Relaxed structures: Pm-3m RuAl(100) on Immm K2PtS2(011)

12 cells of RuAl(100) on 5 of K2PtS2(011), with [02-3] along [51-1]; the film is strained by +1.0% and −2.0% in the plane and +0.7% along its normal. The learned potential PET-MAD placed the film on the substrate, for up to three pairs of terminations. DFT then relaxed up to 6 Å on each side of the interface, with the rest of the substrate held and the rest of the film rigid, and the same atoms of each slab alone.

The interface (48 Al, 40 K, 20 Pt, 48 Ru and 40 S atoms), relaxed in r2SCAN+rVV10:
196
Lattice="-9.0253 -5.8401 0 9.0253 -5.8401 0 0 0 46.08" pbc="T T F"
K -0.001 -10.392 6.904
K -5.416 -4.552 6.904
K -1.806 -4.552 6.904
K 1.804 -4.552 6.904
K 5.414 -4.552 6.904
S -5.419 -7.822 7.27
S -1.809 -7.822 7.27
S 1.801 -7.822 7.27
S 5.412 -7.822 7.27
S -0.004 -1.982 7.27
Pt -7.226 -6.94 8.515
Pt -3.615 -6.94 8.515
Pt -0.005 -6.94 8.515
Pt 3.605 -6.94 8.515
Pt 7.215 -6.94 8.515
S -5.419 -6.007 9.74
S -1.809 -6.007 9.74
S 1.801 -6.007 9.74
S 5.411 -6.007 9.74
S -0.004 -0.167 9.74
K -1.806 -9.204 10.272
K 1.804 -9.204 10.272
K -3.611 -3.364 10.272
K -0.001 -3.364 10.272
K 3.609 -3.364 10.272
K -7.22 -6.247 12.392
K -3.61 -6.247 12.392
K 0 -6.247 12.392
K 3.61 -6.247 12.392
K 7.22 -6.247 12.392
S 0 -9.456 12.898
S -5.415 -3.616 12.898
S -1.805 -3.615 12.898
S 1.805 -3.615 12.898
S 5.415 -3.616 12.898
Pt -1.805 -8.528 14.121
Pt 1.805 -8.528 14.121
Pt -3.61 -2.688 14.121
Pt 0 -2.688 14.121
Pt 3.61 -2.688 14.121
S -3.61 -7.6 15.345
S 0 -7.6 15.345
S 3.61 -7.6 15.345
S -1.805 -1.76 15.345
S 1.805 -1.76 15.345
K 0 -10.809 15.851
K -5.415 -4.969 15.851
K -1.805 -4.969 15.851
K 1.805 -4.969 15.851
K 5.415 -4.969 15.851
K -5.415 -7.823 18.015
K -1.805 -7.823 18.015
K 1.805 -7.823 18.015
K 5.415 -7.823 18.015
K 0 -1.983 18.015
S -7.22 -5.192 18.521
S -3.61 -5.192 18.521
S 0 -5.192 18.521
S 3.61 -5.192 18.521
S 7.22 -5.192 18.521
Pt 0 -10.104 19.745
Pt -5.415 -4.264 19.745
Pt -1.805 -4.264 19.745
Pt 1.805 -4.264 19.745
Pt 5.415 -4.264 19.745
S -1.805 -9.176 20.968
S 1.805 -9.176 20.968
S -3.61 -3.336 20.968
S 0 -3.336 20.968
S 3.61 -3.336 20.968
K -7.22 -6.545 21.474
K -3.61 -6.545 21.474
K 0 -6.545 21.474
K 3.61 -6.545 21.474
K 7.22 -6.545 21.474
K 0.038 -9.504 23.533
K -5.452 -3.66 23.539
K -1.85 -3.621 23.506
K 5.462 -3.602 23.506
K 1.803 -3.588 23.551
S -5.375 -6.764 24.023
S -0.035 -0.932 24.03
S -1.702 -6.665 24.23
S 5.294 -6.643 24.271
S 1.799 -6.562 24.646
Pt -7.213 -6.211 25.503
Pt -3.635 -6.178 25.607
Pt 7.257 -6.175 25.616
Pt -0.079 -6.151 26.077
Pt 3.668 -6.146 26.074
K -1.518 -8.921 26.384
K -3.857 -3.078 26.411
K -0.256 -2.996 26.416
K 3.86 -2.997 26.399
K 1.824 -8.9 26.621
S 0.094 -11.601 27.041
S -5.48 -5.758 27.036
S -2.069 -5.788 27.302
S 5.699 -5.771 27.311
S 1.885 -5.774 27.832
Ru 0.234 -10.274 28.915
Ru -2.54 -7.418 28.933
Ru 6.213 -7.415 28.929
Ru -5.97 -7.167 28.889
Ru 0.341 -7.153 28.869
Ru 3.368 -7.171 28.905
Ru -5.586 -4.431 28.914
Ru 0.397 -4.356 28.942
Ru 0.647 -1.319 28.877
Ru 3.325 -4.342 28.971
Ru -2.483 -4.166 28.953
Ru 6.158 -4.146 28.957
Al 1.841 -8.703 30.294
Al -1.07 -8.72 30.435
Al -4.303 -8.621 30.449
Al -4.125 -5.787 30.367
Al -1.121 -5.791 30.441
Al 7.809 -5.793 30.367
Al -4.249 -2.898 30.444
Al -1.026 -2.791 30.417
Al 1.845 -5.803 30.516
Al 4.824 -5.798 30.463
Al -7.18 -5.647 30.486
Al 1.846 -2.975 30.506
Ru 0.33 -10.146 31.916
Ru 0.355 -7.251 31.919
Ru 3.339 -7.256 31.919
Ru -5.696 -7.206 31.899
Ru -2.667 -7.24 31.863
Ru 6.367 -7.247 31.866
Ru -5.665 -4.306 31.918
Ru -2.647 -4.313 31.865
Ru 0.328 -4.331 31.942
Ru 3.363 -4.333 31.949
Ru 6.344 -4.304 31.863
Ru 0.359 -1.369 31.889
Al -4.162 -8.682 33.395
Al -1.18 -8.698 33.399
Al 1.845 -8.709 33.406
Al -7.182 -5.764 33.411
Al -4.153 -5.771 33.382
Al -1.183 -5.788 33.4
Al 1.846 -5.786 33.418
Al 4.88 -5.789 33.397
Al 7.846 -5.772 33.38
Al -4.15 -2.86 33.398
Al -1.168 -2.844 33.393
Al 1.844 -2.848 33.402
Ru 0.342 -10.157 34.888
Ru -5.675 -7.237 34.888
Ru -2.666 -7.237 34.888
Ru 0.342 -7.237 34.888
Ru 3.351 -7.237 34.888
Ru 6.359 -7.237 34.888
Ru -5.675 -4.317 34.888
Ru -2.666 -4.317 34.888
Ru 0.342 -4.317 34.888
Ru 3.351 -4.317 34.888
Ru 6.359 -4.317 34.888
Ru 0.342 -1.397 34.888
Al -4.17 -8.697 36.345
Al -1.161 -8.697 36.345
Al 1.847 -8.697 36.345
Al -7.178 -5.777 36.345
Al -4.17 -5.777 36.345
Al -1.161 -5.777 36.345
Al 1.847 -5.777 36.345
Al 4.856 -5.777 36.345
Al 7.864 -5.777 36.345
Al -4.17 -2.857 36.345
Al -1.161 -2.857 36.345
Al 1.847 -2.857 36.345
Ru 0.343 -10.158 37.9
Ru -5.674 -7.238 37.9
Ru -2.666 -7.238 37.9
Ru 0.343 -7.238 37.9
Ru 3.351 -7.238 37.9
Ru 6.359 -7.238 37.9
Ru -5.674 -4.318 37.9
Ru -2.666 -4.318 37.9
Ru 0.342 -4.318 37.9
Ru 3.351 -4.318 37.9
Ru 6.359 -4.318 37.9
Ru 0.342 -1.398 37.9
Al -4.17 -8.695 39.18
Al -1.161 -8.695 39.18
Al 1.847 -8.695 39.18
Al -7.178 -5.775 39.18
Al -4.17 -5.775 39.18
Al -1.161 -5.775 39.18
Al 1.847 -5.775 39.18
Al 4.856 -5.775 39.18
Al 7.864 -5.775 39.18
Al -4.17 -2.855 39.18
Al -1.161 -2.855 39.18
Al 1.847 -2.855 39.18

The strained slab of Pm-3m RuAl(100) alone (48 Al and 48 Ru atoms), relaxed in r2SCAN+rVV10:
96
Lattice="-9.0253 -5.8401 0 9.0253 -5.8401 0 0 0 24" pbc="T T F"
Ru 0.554 -10.129 6.909
Ru -5.435 -7.478 6.9
Ru -2.829 -7.529 6.906
Ru 0.52 -7.54 6.901
Ru 3.145 -7.52 6.896
Ru -5.876 -4.278 6.907
Ru 6.157 -4.274 6.908
Ru -2.47 -4.221 6.905
Ru 0.155 -4.214 6.906
Ru 3.548 -4.236 6.903
Ru -2.456 -1.633 6.91
Ru 0.118 -1.623 6.905
Al -7.169 -5.968 8.299
Al -1.155 -5.957 8.269
Al 4.844 -5.963 8.284
Al -4.142 -5.792 8.283
Al 1.839 -5.796 8.264
Al 7.862 -5.788 8.314
Al -1.155 -8.807 8.394
Al -4.172 -2.954 8.38
Al 1.855 -2.942 8.374
Al -4.163 -8.796 8.564
Al 1.848 -8.801 8.561
Al -1.159 -2.947 8.57
Ru 0.346 -10.283 9.833
Ru -5.667 -7.31 9.827
Ru -2.651 -7.312 9.829
Ru 0.341 -7.311 9.824
Ru 3.353 -7.312 9.823
Ru 6.352 -7.31 9.834
Ru -5.663 -4.443 9.825
Ru -2.665 -4.438 9.826
Ru 0.354 -4.438 9.819
Ru 3.344 -4.44 9.819
Ru 6.361 -4.442 9.832
Ru 0.353 -1.472 9.835
Al -4.168 -8.797 11.336
Al -1.157 -8.796 11.322
Al 1.852 -8.795 11.336
Al -7.17 -5.875 11.342
Al -4.163 -5.877 11.34
Al -1.155 -5.872 11.338
Al 1.85 -5.876 11.338
Al 4.851 -5.874 11.34
Al 7.866 -5.877 11.342
Al -4.17 -2.957 11.321
Al -1.157 -2.958 11.336
Al 1.853 -2.958 11.32
Ru 0.347 -10.256 12.812
Ru -5.67 -7.336 12.812
Ru -2.662 -7.336 12.812
Ru 0.347 -7.336 12.812
Ru 3.355 -7.336 12.812
Ru 6.364 -7.336 12.812
Ru -5.67 -4.416 12.812
Ru -2.662 -4.416 12.812
Ru 0.347 -4.416 12.812
Ru 3.355 -4.416 12.812
Ru 6.364 -4.416 12.812
Ru 0.347 -1.496 12.812
Al -4.165 -8.796 14.269
Al -1.157 -8.796 14.269
Al 1.852 -8.796 14.269
Al -7.174 -5.876 14.269
Al -4.165 -5.876 14.269
Al -1.157 -5.876 14.269
Al 1.852 -5.876 14.269
Al 4.86 -5.876 14.269
Al 7.869 -5.876 14.269
Al -4.165 -2.956 14.269
Al -1.157 -2.956 14.269
Al 1.852 -2.956 14.269
Ru 0.347 -10.257 15.824
Ru -5.67 -7.337 15.824
Ru -2.661 -7.337 15.824
Ru 0.347 -7.337 15.824
Ru 3.355 -7.337 15.824
Ru 6.364 -7.337 15.824
Ru -5.67 -4.417 15.824
Ru -2.661 -4.417 15.824
Ru 0.347 -4.417 15.824
Ru 3.356 -4.417 15.824
Ru 6.364 -4.417 15.824
Ru 0.347 -1.497 15.824
Al -4.165 -8.794 17.104
Al -1.157 -8.794 17.104
Al 1.852 -8.794 17.104
Al -7.174 -5.874 17.104
Al -4.165 -5.874 17.104
Al -1.157 -5.874 17.104
Al 1.852 -5.874 17.104
Al 4.86 -5.874 17.104
Al 7.869 -5.874 17.104
Al -4.165 -2.954 17.104
Al -1.157 -2.954 17.104
Al 1.852 -2.954 17.104

The interface (48 Al, 40 K, 20 Pt, 48 Ru and 40 S atoms), relaxed in r2SCAN+rVV10:
196
Lattice="-9.0253 -5.8401 0 9.0253 -5.8401 0 0 0 46.08" pbc="T T F"
K -0.001 -10.392 6.729
K -5.416 -4.552 6.729
K -1.806 -4.552 6.729
K 1.804 -4.552 6.729
K 5.414 -4.552 6.729
S -5.419 -7.822 7.095
S -1.809 -7.822 7.095
S 1.801 -7.822 7.095
S 5.412 -7.822 7.095
S -0.004 -1.982 7.095
Pt -7.226 -6.94 8.339
Pt -3.615 -6.94 8.339
Pt -0.005 -6.94 8.339
Pt 3.605 -6.94 8.339
Pt 7.215 -6.94 8.339
S -5.419 -6.007 9.565
S -1.809 -6.007 9.565
S 1.801 -6.007 9.565
S 5.411 -6.007 9.565
S -0.004 -0.167 9.565
K -1.806 -9.204 10.097
K 1.804 -9.204 10.097
K -3.611 -3.364 10.097
K -0.001 -3.364 10.097
K 3.609 -3.364 10.097
K -7.22 -6.247 12.217
K -3.61 -6.247 12.217
K 0 -6.247 12.217
K 3.61 -6.247 12.217
K 7.22 -6.247 12.217
S 0 -9.456 12.723
S -5.415 -3.616 12.723
S -1.805 -3.615 12.723
S 1.805 -3.615 12.723
S 5.415 -3.616 12.723
Pt -1.805 -8.528 13.946
Pt 1.805 -8.528 13.946
Pt -3.61 -2.688 13.946
Pt 0 -2.688 13.946
Pt 3.61 -2.688 13.946
S -3.61 -7.6 15.17
S 0 -7.6 15.17
S 3.61 -7.6 15.17
S -1.805 -1.76 15.17
S 1.805 -1.76 15.17
K 0 -10.809 15.676
K -5.415 -4.969 15.676
K -1.805 -4.969 15.676
K 1.805 -4.969 15.676
K 5.415 -4.969 15.676
K -5.415 -7.823 17.84
K -1.805 -7.823 17.84
K 1.805 -7.823 17.84
K 5.415 -7.823 17.84
K 0 -1.983 17.84
S -7.22 -5.192 18.346
S -3.61 -5.192 18.346
S 0 -5.192 18.346
S 3.61 -5.192 18.346
S 7.22 -5.192 18.346
Pt 0 -10.104 19.57
Pt -5.415 -4.264 19.57
Pt -1.805 -4.264 19.57
Pt 1.805 -4.264 19.57
Pt 5.415 -4.264 19.57
S -1.805 -9.176 20.793
S 1.805 -9.176 20.793
S -3.61 -3.336 20.793
S 0 -3.336 20.793
S 3.61 -3.336 20.793
K -7.22 -6.545 21.299
K -3.61 -6.545 21.299
K 0 -6.545 21.299
K 3.61 -6.545 21.299
K 7.22 -6.545 21.299
K -0.004 -9.524 23.367
K -5.409 -3.683 23.366
K -1.799 -3.678 23.361
K 1.806 -3.687 23.365
K 5.41 -3.678 23.361
S -1.755 -6.807 23.899
S 1.806 -6.849 23.886
S 5.368 -6.808 23.9
S -5.394 -6.749 24.031
S -0.018 -0.911 24.027
Pt -3.518 -6.074 25.348
Pt 0.043 -6.112 25.312
Pt 3.57 -6.112 25.311
Pt 7.135 -6.075 25.346
Pt -7.221 -6.078 25.485
K 1.813 -8.768 26.431
K -1.958 -8.686 26.441
K -3.448 -2.845 26.442
K 0.081 -2.817 26.489
K 3.534 -2.816 26.489
S 1.806 -5.574 26.801
S -1.654 -5.531 26.804
S 5.268 -5.531 26.801
S -0.228 -11.355 26.893
S -5.178 -5.516 26.899
Al -4.263 -6.847 29.218
Al -1.225 -6.832 29.178
Al 1.803 -6.832 29.178
Al 4.831 -6.832 29.178
Al -1.157 -1.008 29.22
Al -1.134 -9.937 29.298
Al -7.223 -6.885 29.32
Al -4.286 -4.098 29.295
Al -1.247 -4.088 29.259
Al 1.803 -4.077 29.264
Al 4.854 -4.088 29.259
Al 1.802 -9.92 29.408
Ru -2.703 -8.376 30.388
Ru 0.296 -8.356 30.44
Ru 3.309 -8.356 30.439
Ru -2.718 -2.537 30.387
Ru 0.288 -2.559 30.451
Ru 3.317 -2.559 30.451
Ru -2.744 -5.479 30.619
Ru 0.284 -5.472 30.589
Ru 3.322 -5.472 30.589
Ru 6.349 -5.48 30.619
Ru 0.312 -11.328 30.708
Ru -5.733 -5.487 30.707
Al -1.214 -9.795 32.079
Al 1.803 -9.784 32.114
Al -4.202 -6.995 32.082
Al -1.213 -6.965 32.063
Al 1.803 -6.955 32.067
Al 4.818 -6.966 32.063
Al -4.207 -3.955 32.078
Al -1.219 -3.983 32.066
Al 1.803 -3.992 32.072
Al 4.825 -3.983 32.066
Al -1.218 -1.155 32.082
Al 1.803 -1.169 32.115
Ru 0.295 -11.316 33.591
Ru -2.709 -8.396 33.584
Ru 0.294 -8.386 33.585
Ru 3.312 -8.386 33.585
Ru -5.714 -5.476 33.59
Ru -2.713 -5.476 33.577
Ru 0.295 -5.475 33.573
Ru 3.31 -5.475 33.573
Ru 6.318 -5.476 33.577
Ru -2.712 -2.556 33.584
Ru 0.293 -2.566 33.587
Ru 3.313 -2.566 33.587
Al -1.206 -9.856 35.057
Al 1.803 -9.856 35.057
Al -7.223 -6.936 35.057
Al -4.214 -6.936 35.057
Al -1.206 -6.936 35.057
Al 1.802 -6.936 35.057
Al 4.811 -6.936 35.057
Al -4.214 -4.016 35.057
Al -1.206 -4.016 35.057
Al 1.802 -4.016 35.057
Al 4.811 -4.016 35.057
Al -1.206 -1.096 35.057
Ru 0.3 -11.315 36.554
Ru -2.708 -8.395 36.554
Ru 0.3 -8.395 36.554
Ru 3.308 -8.395 36.554
Ru -5.717 -5.475 36.554
Ru -2.708 -5.475 36.554
Ru 0.3 -5.475 36.554
Ru 3.308 -5.475 36.554
Ru 6.317 -5.475 36.554
Ru -2.708 -2.555 36.554
Ru 0.3 -2.555 36.554
Ru 3.308 -2.555 36.554
Al -1.204 -9.855 38.03
Al 1.805 -9.855 38.03
Al -7.221 -6.935 38.03
Al -4.212 -6.935 38.03
Al -1.204 -6.935 38.03
Al 1.805 -6.935 38.03
Al 4.813 -6.935 38.03
Al -4.212 -4.015 38.03
Al -1.204 -4.015 38.03
Al 1.805 -4.015 38.03
Al 4.813 -4.015 38.03
Al -1.204 -1.095 38.03
Ru 0.301 -11.314 39.436
Ru -2.708 -8.394 39.436
Ru 0.301 -8.394 39.436
Ru 3.309 -8.394 39.436
Ru -5.716 -5.474 39.436
Ru -2.708 -5.474 39.436
Ru 0.301 -5.474 39.436
Ru 3.309 -5.474 39.436
Ru 6.318 -5.474 39.436
Ru -2.708 -2.554 39.436
Ru 0.301 -2.554 39.436
Ru 3.309 -2.554 39.436

The strained slab of Pm-3m RuAl(100) alone (48 Al and 48 Ru atoms), relaxed in r2SCAN+rVV10:
96
Lattice="-9.0253 -5.8401 0 9.0253 -5.8401 0 0 0 24" pbc="T T F"
Al -1.208 -9.898 6.925
Al 1.801 -9.898 6.925
Al -7.225 -6.978 6.925
Al -4.216 -6.978 6.925
Al -1.208 -6.978 6.925
Al 1.801 -6.978 6.925
Al 4.809 -6.978 6.925
Al -4.216 -4.058 6.925
Al -1.208 -4.058 6.925
Al 1.801 -4.058 6.925
Al 4.809 -4.058 6.925
Al -1.208 -1.138 6.925
Ru 0.296 -11.358 8.175
Ru -2.712 -8.438 8.175
Ru 0.296 -8.438 8.175
Ru 3.305 -8.438 8.175
Ru -5.72 -5.518 8.175
Ru -2.712 -5.518 8.175
Ru 0.296 -5.518 8.175
Ru 3.305 -5.518 8.175
Ru 6.313 -5.518 8.175
Ru -2.712 -2.598 8.175
Ru 0.297 -2.598 8.175
Ru 3.305 -2.598 8.175
Al -1.208 -9.898 9.725
Al 1.801 -9.898 9.725
Al -7.225 -6.978 9.725
Al -4.216 -6.978 9.725
Al -1.208 -6.978 9.725
Al 1.801 -6.978 9.725
Al 4.809 -6.978 9.725
Al -4.216 -4.058 9.725
Al -1.208 -4.058 9.725
Al 1.801 -4.058 9.725
Al 4.809 -4.058 9.725
Al -1.208 -1.138 9.725
Ru 0.296 -11.358 11.222
Ru -2.712 -8.438 11.222
Ru 0.296 -8.438 11.222
Ru 3.305 -8.438 11.222
Ru -5.72 -5.518 11.222
Ru -2.712 -5.518 11.222
Ru 0.296 -5.518 11.222
Ru 3.305 -5.518 11.222
Ru 6.313 -5.518 11.222
Ru -2.712 -2.598 11.222
Ru 0.297 -2.598 11.222
Ru 3.305 -2.598 11.222
Al -1.208 -9.898 12.697
Al 1.8 -9.898 12.697
Al -7.225 -6.978 12.697
Al -4.216 -6.978 12.697
Al -1.208 -6.978 12.697
Al 1.8 -6.978 12.697
Al 4.809 -6.978 12.697
Al -4.216 -4.058 12.697
Al -1.208 -4.058 12.697
Al 1.8 -4.058 12.697
Al 4.809 -4.058 12.697
Al -1.208 -1.138 12.697
Ru 0.298 -11.357 14.194
Ru -2.71 -8.437 14.194
Ru 0.298 -8.437 14.194
Ru 3.307 -8.437 14.194
Ru -5.719 -5.517 14.194
Ru -2.71 -5.517 14.194
Ru 0.298 -5.517 14.194
Ru 3.306 -5.517 14.194
Ru 6.315 -5.517 14.194
Ru -2.71 -2.597 14.194
Ru 0.298 -2.597 14.194
Ru 3.306 -2.597 14.194
Al -1.206 -9.897 15.67
Al 1.803 -9.897 15.67
Al -7.223 -6.977 15.67
Al -4.214 -6.977 15.67
Al -1.206 -6.977 15.67
Al 1.803 -6.977 15.67
Al 4.811 -6.977 15.67
Al -4.214 -4.057 15.67
Al -1.206 -4.057 15.67
Al 1.803 -4.057 15.67
Al 4.811 -4.057 15.67
Al -1.206 -1.137 15.67
Ru 0.299 -11.356 17.076
Ru -2.71 -8.436 17.076
Ru 0.299 -8.436 17.076
Ru 3.307 -8.436 17.076
Ru -5.718 -5.516 17.076
Ru -2.71 -5.516 17.076
Ru 0.299 -5.516 17.076
Ru 3.307 -5.516 17.076
Ru 6.316 -5.516 17.076
Ru -2.71 -2.596 17.076
Ru 0.299 -2.596 17.076
Ru 3.307 -2.596 17.076
